Relaxed structures: In0.5625Ga0.4375As/In0.75Al0.25As0.5P0.5 on InP(001)

Each layer is strained to the substrate's lattice, and an alloy is one quasirandom cell.

A superlattice of the two layers (Al6As36Ga11In31P12), relaxed in r2SCAN:
96
Lattice="8.3226 0 0 0 8.3226 0 0 0 35.2978" pbc="T T T"
In 8.286 4.15 0.731
In 8.264 0.011 0.818
Ga 4.209 4.115 0.805
In 4.215 0.053 0.852
As 2.162 4.202 2.175
As 6.173 4.144 2.299
As 2.07 8.255 2.342
As 6.249 0.016 2.487
Ga 2.096 6.174 3.66
Ga 6.229 6.182 3.721
In 2.083 2.127 3.775
Ga 6.237 2.141 3.769
As 0.01 6.134 5.054
As 4.152 6.146 5.074
As 4.27 2.175 5.222
As 8.212 2.181 5.218
Ga 4.193 4.206 6.591
Ga 8.29 4.208 6.592
In 4.195 8.277 6.613
In 8.283 8.272 6.62
As 2.082 4.172 7.903
As 6.24 4.273 8.018
As 2.089 0.007 8.126
As 6.226 8.215 8.24
In 6.225 2.148 9.599
In 2.104 2.162 9.591
In 2.102 6.177 9.587
Ga 6.229 6.176 9.59
As 8.22 6.195 11.008
As 0.008 2.11 11.138
As 4.271 6.121 11.084
As 4.161 2.209 11.216
Ga 4.204 4.213 12.646
In 4.192 8.282 12.586
In 8.286 8.27 12.594
In 8.29 4.201 12.687
As 2.2 4.292 14.086
As 2.081 8.191 14.117
As 6.128 4.171 14.193
As 6.235 8.316 14.208
In 2.121 2.086 15.513
Ga 6.195 2.075 15.546
Ga 2.124 6.238 15.6
Ga 6.208 6.249 15.571
As 8.224 2.107 16.905
As 8.303 6.211 16.904
As 4.254 1.982 17.035
As 4.191 6.332 17.015
Al 4.206 0.004 18.481
In 8.276 0.01 18.454
In 8.234 4.144 18.525
In 4.234 4.153 18.501
As 2.18 0.011 19.864
As 6.138 0.094 20.007
As 2.086 4.155 19.964
P 6.219 4.056 20.088
In 2.135 2.059 21.499
Al 6.198 2.114 21.476
In 6.218 6.209 21.453
In 2.111 6.269 21.472
P 8.216 2.084 22.766
P 8.319 6.238 22.862
P 4.277 2.095 22.965
As 4.173 6.233 23.088
In 8.258 0.023 24.258
Al 4.227 0.077 24.305
In 8.311 4.138 24.298
Al 4.18 4.088 24.356
As 2.169 0.031 25.656
P 6.146 0.019 25.684
P 2.183 4.13 25.679
P 6.143 4.144 25.702
In 6.182 6.254 27.145
In 2.085 2.112 27.233
In 6.224 2.07 27.188
In 2.142 6.211 27.185
P 8.301 2.087 28.644
As 8.299 6.229 28.673
As 4.171 1.996 28.804
As 4.189 6.325 28.839
Al 4.181 0.022 30.246
In 8.299 0.061 30.182
In 8.246 4.091 30.198
In 4.225 4.14 30.297
As 2.171 0.024 31.644
As 6.146 0.13 31.728
As 2.046 4.149 31.712
P 6.267 4.036 31.809
In 6.261 6.219 33.132
Al 6.22 2.121 33.234
In 2.067 6.261 33.217
In 2.113 2.077 33.272
P 8.21 2.05 34.569
P 8.294 6.273 34.634
P 4.28 2.175 34.682
As 4.199 6.155 34.732
